Relaxed structures: Pnma Ir2Si(100) on Im-3m Cr(110)

2 cells of Ir2Si(100) on 5 of Cr(110), with [010] along [1-10]; the film is strained by +5.0% and −3.5% in the plane and −0.1% along its normal. The learned potential PET-MAD placed the film on the substrate, for up to three pairs of terminations. DFT then relaxed up to 6 Å on each side of the interface, with the rest of the substrate held and the rest of the film rigid, and the same atoms of each slab alone.

The interface (60 Cr, 40 Ir and 20 Si atoms), relaxed in r2SCAN+rVV10:
120
Lattice="0 4.173 0 -14.7539 0 0 0 0 38.4" pbc="T T F"
Cr -13.278 0 7.054
Cr -10.328 0 7.054
Cr -7.377 0 7.054
Cr -4.426 0 7.054
Cr -1.475 0 7.054
Cr -11.803 2.087 7.054
Cr -8.852 2.087 7.054
Cr -5.902 2.087 7.054
Cr -2.951 2.087 7.054
Cr 0 2.087 7.054
Cr -11.803 0 9.14
Cr -8.852 0 9.14
Cr -5.902 0 9.14
Cr -2.951 0 9.14
Cr 0 0 9.14
Cr -13.278 2.087 9.14
Cr -10.328 2.087 9.14
Cr -7.377 2.087 9.14
Cr -4.426 2.087 9.14
Cr -1.475 2.087 9.14
Cr -13.278 0 11.227
Cr -10.328 0 11.227
Cr -7.377 0 11.227
Cr -4.426 0 11.227
Cr -1.475 0 11.227
Cr -11.803 2.087 11.227
Cr -8.852 2.087 11.227
Cr -5.902 2.087 11.227
Cr -2.951 2.087 11.227
Cr 0 2.087 11.227
Cr -8.852 0.021 13.302
Cr -5.902 0.018 13.323
Cr -13.279 2.068 13.323
Cr -10.334 2.094 13.304
Cr -7.374 2.109 13.31
Cr -4.432 2.095 13.32
Cr -1.475 2.065 13.302
Cr -14.751 4.15 13.31
Cr -11.809 4.164 13.32
Cr -2.957 4.165 13.304
Cr -8.853 2.141 15.344
Cr -1.476 4.117 15.344
Cr -10.331 0.019 15.376
Cr -4.437 0.026 15.419
Cr -7.375 0.056 15.399
Cr -14.752 2.03 15.399
Cr -11.815 2.059 15.418
Cr -5.899 2.134 15.434
Cr -2.954 2.067 15.376
Cr -13.277 4.124 15.433
Cr -8.872 0.157 17.449
Cr -1.496 1.929 17.448
Cr -10.27 2.125 17.376
Cr -7.458 2.166 17.42
Cr -2.893 4.133 17.378
Cr -0.082 4.089 17.421
Cr -4.402 2.18 17.548
Cr -11.781 4.077 17.546
Cr -5.936 0.114 17.605
Cr -13.317 1.972 17.606
Ir -4.099 0.293 19.508
Ir -11.482 1.788 19.501
Ir -8.841 2.726 19.457
Ir -1.46 3.531 19.456
Ir -6.101 2.329 19.598
Ir -13.478 3.94 19.599
Si -7.218 0.31 20.052
Si -14.578 1.787 20.07
Si -3.775 2.439 20.534
Si -11.139 3.815 20.518
Ir -9.265 0.813 21.188
Ir -1.887 1.276 21.18
Ir -5.343 0.98 21.863
Ir -12.698 1.1 21.87
Ir -7.606 3.011 22.021
Ir -0.236 3.251 22.024
Ir -10.596 2.961 22.72
Ir -3.214 3.312 22.722
Si -5.543 3.057 23.127
Si -12.926 3.199 23.128
Si -9.417 0.96 23.513
Si -2.036 1.133 23.506
Ir -7.083 0.994 23.863
Ir -14.456 1.097 23.861
Ir -11.62 1.004 24.419
Ir -4.242 1.104 24.413
Ir -8.665 3.124 24.761
Ir -1.288 3.124 24.761
Ir -13.291 3.143 25.458
Ir -5.914 3.143 25.458
Si -10.882 3.143 25.694
Si -3.505 3.143 25.694
Si -14.569 1.058 26.169
Si -7.192 1.058 26.169
Ir -9.599 1.055 26.404
Ir -2.222 1.055 26.404
Ir -12.323 1.055 27.085
Ir -4.946 1.055 27.085
Ir -7.971 3.142 27.335
Ir -0.594 3.142 27.335
Ir -10.705 3.139 28.111
Ir -3.328 3.139 28.111
Si -13.103 3.14 28.271
Si -5.726 3.14 28.271
Ir -14.394 1.054 28.874
Si -9.521 1.055 28.897
Ir -7.018 1.054 28.874
Si -2.144 1.055 28.897
Ir -11.774 1.054 29.772
Ir -4.396 1.054 29.772
Ir -8.579 3.142 29.935
Ir -1.202 3.142 29.935
Ir -13.384 3.144 30.623
Ir -6.007 3.144 30.623
Si -10.889 3.143 30.979
Si -3.512 3.143 30.979
Si -14.54 1.056 31.286
Si -7.163 1.056 31.286
Ir -9.559 1.058 31.356
Ir -2.182 1.058 31.356

The interface (60 Cr, 40 Ir and 20 Si atoms), relaxed in r2SCAN+rVV10:
120
Lattice="0 4.173 0 -14.7539 0 0 0 0 38.4" pbc="T T F"
Cr -13.278 0 6.927
Cr -10.328 0 6.927
Cr -7.377 0 6.927
Cr -4.426 0 6.927
Cr -1.475 0 6.927
Cr -11.803 2.087 6.927
Cr -8.852 2.087 6.927
Cr -5.902 2.087 6.927
Cr -2.951 2.087 6.927
Cr 0 2.087 6.927
Cr -11.803 0 9.013
Cr -8.852 0 9.013
Cr -5.902 0 9.013
Cr -2.951 0 9.013
Cr 0 0 9.013
Cr -13.278 2.087 9.013
Cr -10.328 2.087 9.013
Cr -7.377 2.087 9.013
Cr -4.426 2.087 9.013
Cr -1.475 2.087 9.013
Cr -13.278 0 11.1
Cr -10.328 0 11.1
Cr -7.377 0 11.1
Cr -4.426 0 11.1
Cr -1.475 0 11.1
Cr -11.803 2.087 11.1
Cr -8.852 2.087 11.1
Cr -5.902 2.087 11.1
Cr -2.951 2.087 11.1
Cr 0 2.087 11.1
Cr -8.852 0.002 13.181
Cr -5.903 0.007 13.188
Cr -2.952 0.003 13.184
Cr -13.28 2.08 13.188
Cr -10.329 2.084 13.184
Cr -7.377 2.091 13.189
Cr -4.428 2.093 13.181
Cr -1.475 2.085 13.181
Cr -11.805 4.167 13.181
Cr 0 4.168 13.189
Cr -2.957 2.093 15.241
Cr -10.334 4.166 15.241
Cr -7.37 0.011 15.278
Cr -4.433 0.014 15.267
Cr -14.747 2.075 15.278
Cr -11.81 2.072 15.267
Cr -8.851 2.091 15.261
Cr -5.908 2.102 15.279
Cr -13.285 4.157 15.279
Cr -1.474 4.168 15.261
Cr -8.878 0.007 17.263
Cr -2.963 0.017 17.341
Cr -10.341 2.069 17.341
Cr -4.432 2.118 17.292
Cr -1.5 2.079 17.263
Cr -11.81 4.142 17.294
Cr -5.901 0.043 17.404
Cr -13.279 2.043 17.405
Cr -7.369 2.106 17.391
Cr -14.745 4.152 17.39
Si -8.84 2.148 19.349
Si -1.46 4.107 19.348
Ir -7.558 0.037 19.432
Ir -0.181 2.044 19.434
Ir -2.945 2.101 19.386
Ir -10.322 4.153 19.387
Si -4.433 0.077 19.465
Si -11.81 2.009 19.465
Ir -5.704 2.112 19.568
Ir -13.081 4.149 19.573
Ir -1.64 0.85 21.477
Ir -8.996 1.216 21.477
Ir -11.527 2.958 21.575
Ir -4.145 3.3 21.575
Si -13.052 0.901 21.946
Si -5.678 1.193 21.938
Ir -14.358 2.985 22.012
Ir -6.981 3.289 22.017
Si -1.978 2.97 22.574
Si -9.36 3.27 22.571
Ir -10.991 0.981 23.271
Ir -3.624 1.102 23.273
Ir -0.536 1.024 23.873
Ir -7.914 1.068 23.879
Ir -12.485 3.098 24.123
Ir -5.108 3.158 24.121
Ir -9.669 3.13 24.87
Ir -2.292 3.13 24.87
Si -14.636 3.13 25.106
Si -7.259 3.13 25.106
Si -10.947 1.044 25.581
Si -3.57 1.044 25.581
Ir -13.354 1.042 25.816
Ir -5.977 1.042 25.816
Ir -8.72 1.042 26.471
Ir -1.343 1.042 26.471
Ir -11.723 3.128 26.776
Ir -4.346 3.128 26.776
Ir -14.479 3.124 27.482
Ir -7.102 3.124 27.482
Si -9.479 3.127 27.747
Si -2.102 3.127 27.747
Si -13.271 1.041 28.315
Ir -10.79 1.041 28.334
Si -5.894 1.041 28.315
Ir -3.413 1.041 28.334
Ir -8.158 1.036 29.049
Ir -0.781 1.036 29.049
Ir -12.362 3.127 29.381
Ir -4.985 3.127 29.381
Ir -9.799 3.128 30.086
Ir -2.421 3.128 30.086
Ir -13.45 1.037 30.769
Si -11.032 1.042 30.81
Ir -6.073 1.037 30.769
Si -3.655 1.042 30.81
Si -7.386 3.128 31.14
Si -0.009 3.128 31.14
Ir -8.697 1.039 31.501
Ir -1.32 1.039 31.501

The strained slab of Pnma Ir2Si(100) alone (40 Ir and 20 Si atoms), relaxed in r2SCAN+rVV10:
60
Lattice="0 4.173 0 -14.7539 0 0 0 0 25.6" pbc="T T F"
Ir -12.447 3.132 6.582
Ir -5.071 3.132 6.582
Si -11.116 1.046 7.025
Si -3.739 1.046 7.025
Si -14.736 3.131 7.345
Ir -9.8 3.132 7.306
Si -7.36 3.131 7.345
Ir -2.423 3.132 7.306
Ir -13.416 1.045 8.104
Ir -6.039 1.045 8.104
Ir -8.648 1.045 8.736
Ir -1.271 1.045 8.736
Ir -11.833 3.131 9.055
Ir -4.456 3.131 9.055
Ir -14.49 3.132 9.761
Si -9.581 3.131 9.822
Ir -7.113 3.132 9.761
Si -2.204 3.131 9.822
Si -13.147 1.045 10.419
Si -5.77 1.045 10.419
Ir -10.786 1.044 10.653
Ir -3.409 1.044 10.653
Ir -8.014 1.045 11.347
Ir -0.637 1.045 11.347
Ir -12.436 3.131 11.654
Ir -5.059 3.131 11.654
Ir -9.675 3.132 12.332
Ir -2.298 3.132 12.332
Si -14.642 3.132 12.568
Si -7.265 3.132 12.568
Si -10.953 1.046 13.044
Si -3.576 1.046 13.044
Ir -13.36 1.043 13.279
Ir -5.983 1.043 13.279
Ir -8.726 1.044 13.933
Ir -1.349 1.044 13.933
Ir -11.729 3.13 14.238
Ir -4.352 3.13 14.238
Ir -14.485 3.126 14.944
Ir -7.108 3.126 14.944
Si -9.485 3.129 15.209
Si -2.108 3.129 15.209
Si -13.277 1.043 15.777
Ir -10.796 1.042 15.796
Si -5.9 1.043 15.777
Ir -3.419 1.042 15.796
Ir -8.164 1.038 16.511
Ir -0.787 1.038 16.511
Ir -12.368 3.129 16.843
Ir -4.991 3.129 16.843
Ir -9.805 3.13 17.549
Ir -2.428 3.13 17.549
Ir -13.456 1.039 18.231
Ir -6.079 1.039 18.231
Si -11.038 1.044 18.272
Si -3.661 1.044 18.272
Si -7.392 3.13 18.602
Si -0.016 3.13 18.602
Ir -8.703 1.041 18.963
Ir -1.326 1.041 18.963

The interface (60 Cr, 40 Ir and 20 Si atoms), relaxed in r2SCAN+rVV10:
120
Lattice="0 4.173 0 -14.7539 0 0 0 0 38.4" pbc="T T F"
Cr -13.278 0 6.805
Cr -10.328 0 6.805
Cr -7.377 0 6.805
Cr -4.426 0 6.805
Cr -1.475 0 6.805
Cr -11.803 2.087 6.805
Cr -8.852 2.087 6.805
Cr -5.902 2.087 6.805
Cr -2.951 2.087 6.805
Cr 0 2.087 6.805
Cr -11.803 0 8.891
Cr -8.852 0 8.891
Cr -5.902 0 8.891
Cr -2.951 0 8.891
Cr 0 0 8.891
Cr -13.278 2.087 8.891
Cr -10.328 2.087 8.891
Cr -7.377 2.087 8.891
Cr -4.426 2.087 8.891
Cr -1.475 2.087 8.891
Cr -13.278 0 10.978
Cr -10.328 0 10.978
Cr -7.377 0 10.978
Cr -4.426 0 10.978
Cr -1.475 0 10.978
Cr -11.803 2.087 10.978
Cr -8.852 2.087 10.978
Cr -5.902 2.087 10.978
Cr -2.951 2.087 10.978
Cr 0 2.087 10.978
Cr -5.893 0.003 13.057
Cr -2.944 0.003 13.068
Cr -13.269 2.084 13.057
Cr -10.321 2.083 13.068
Cr -7.372 2.087 13.051
Cr -4.416 2.089 13.059
Cr -1.47 2.09 13.063
Cr -14.749 4.172 13.05
Cr -11.793 4.17 13.058
Cr -8.847 4.169 13.062
Cr -7.36 0.002 15.122
Cr -4.41 0.005 15.145
Cr -1.462 0.01 15.145
Cr -14.736 2.084 15.121
Cr -11.786 2.081 15.144
Cr -8.839 2.075 15.144
Cr -5.887 2.093 15.114
Cr -13.263 4.167 15.112
Cr -2.925 2.095 15.162
Cr -10.303 4.163 15.162
Cr -7.309 2.118 17.127
Cr -14.683 4.143 17.123
Cr -11.833 0.025 17.152
Cr -5.897 0.025 17.248
Cr -13.27 2.061 17.245
Cr -4.457 2.064 17.152
Cr -2.906 0.021 17.278
Cr -10.283 2.061 17.279
Cr -1.418 2.13 17.263
Cr -8.798 4.124 17.258
Ir -1.153 0.299 19.245
Ir -8.525 1.756 19.247
Si -4.33 0.074 19.337
Si -11.713 1.989 19.338
Ir -3.096 2.155 19.264
Ir -5.835 2.396 19.332
Ir -13.217 3.844 19.334
Ir -10.473 4.08 19.264
Si -0.26 2.361 19.77
Si -7.64 3.867 19.773
Ir -9.565 2.796 21.418
Ir -2.183 3.426 21.42
Ir -4.66 0.963 21.467
Ir -12.033 1.093 21.467
Ir -7.526 0.699 21.915
Ir -0.146 1.348 21.91
Si -13.64 3.399 22.137
Si -6.273 2.821 22.165
Si -9.902 0.741 22.493
Si -2.525 1.307 22.492
Ir -11.531 3.119 23.182
Ir -4.151 3.103 23.181
Ir -8.44 3.032 23.805
Ir -1.06 3.187 23.806
Ir -13.039 1.013 24.036
Ir -5.66 1.033 24.038
Ir -10.208 1.024 24.789
Ir -2.831 1.024 24.789
Si -7.799 1.024 25.025
Si -0.422 1.024 25.025
Si -11.486 3.111 25.501
Si -4.109 3.111 25.501
Ir -13.893 3.109 25.736
Ir -6.516 3.109 25.736
Ir -9.28 3.108 26.435
Ir -1.904 3.108 26.435
Ir -12.241 1.022 26.685
Ir -4.864 1.022 26.685
Ir -7.658 1.02 27.385
Ir -0.281 1.02 27.385
Si -10.024 1.02 27.731
Si -2.647 1.02 27.731
Si -13.825 3.107 28.173
Si -6.448 3.107 28.173
Ir -11.307 3.108 28.345
Ir -3.93 3.108 28.345
Ir -8.648 3.108 29.088
Ir -1.271 3.108 29.088
Ir -12.996 1.02 29.192
Ir -5.619 1.02 29.192
Ir -10.174 1.027 30.103
Ir -2.797 1.027 30.103
Si -7.794 1.024 30.559
Si -0.417 1.024 30.559
Ir -13.879 3.11 30.737
Ir -6.502 3.11 30.737
Si -11.33 3.114 30.834
Si -3.953 3.114 30.834
Ir -12.421 1.026 31.631
Ir -5.044 1.026 31.631

The strained slab of Pnma Ir2Si(100) alone (40 Ir and 20 Si atoms), relaxed in r2SCAN+rVV10:
60
Lattice="0 4.173 0 -14.7539 0 0 0 0 25.92" pbc="T T F"
Ir -8.54 3.105 6.585
Ir -1.163 3.105 6.585
Si -7.426 1.018 7.324
Si -0.049 1.018 7.324
Ir -10.02 1.018 7.47
Ir -2.643 1.018 7.47
Si -11.36 3.105 7.691
Si -3.983 3.105 7.691
Ir -13.716 3.105 8.118
Ir -6.339 3.105 8.118
Ir -9.21 3.104 9.008
Ir -1.833 3.104 9.008
Ir -12.183 1.018 9.136
Ir -4.807 1.018 9.136
Ir -7.521 1.018 9.846
Ir -0.145 1.018 9.846
Si -9.985 1.018 10.056
Si -2.608 1.018 10.056
Si -13.606 3.105 10.479
Si -6.229 3.104 10.479
Ir -11.248 3.104 10.841
Ir -3.872 3.104 10.841
Ir -8.426 3.105 11.53
Ir -1.049 3.105 11.53
Ir -12.871 1.018 11.766
Ir -5.494 1.018 11.766
Ir -10.087 1.019 12.486
Ir -2.71 1.019 12.486
Si -7.677 1.019 12.722
Si -0.3 1.019 12.722
Si -11.365 3.106 13.197
Si -3.988 3.106 13.197
Ir -13.772 3.103 13.432
Ir -6.395 3.103 13.432
Ir -9.159 3.103 14.131
Ir -1.782 3.103 14.131
Ir -12.119 1.017 14.382
Ir -4.742 1.017 14.382
Ir -7.537 1.014 15.081
Ir -0.16 1.014 15.081
Si -9.903 1.015 15.428
Si -2.526 1.015 15.428
Si -13.704 3.102 15.869
Si -6.327 3.102 15.869
Ir -11.186 3.103 16.042
Ir -3.809 3.103 16.042
Ir -8.526 3.103 16.784
Ir -1.149 3.103 16.784
Ir -12.875 1.015 16.889
Ir -5.498 1.015 16.889
Ir -10.052 1.021 17.8
Ir -2.675 1.021 17.8
Si -7.672 1.018 18.256
Si -0.295 1.018 18.256
Ir -13.757 3.105 18.433
Ir -6.38 3.105 18.433
Si -11.209 3.108 18.531
Si -3.832 3.108 18.531
Ir -12.299 1.02 19.328
Ir -4.922 1.02 19.328
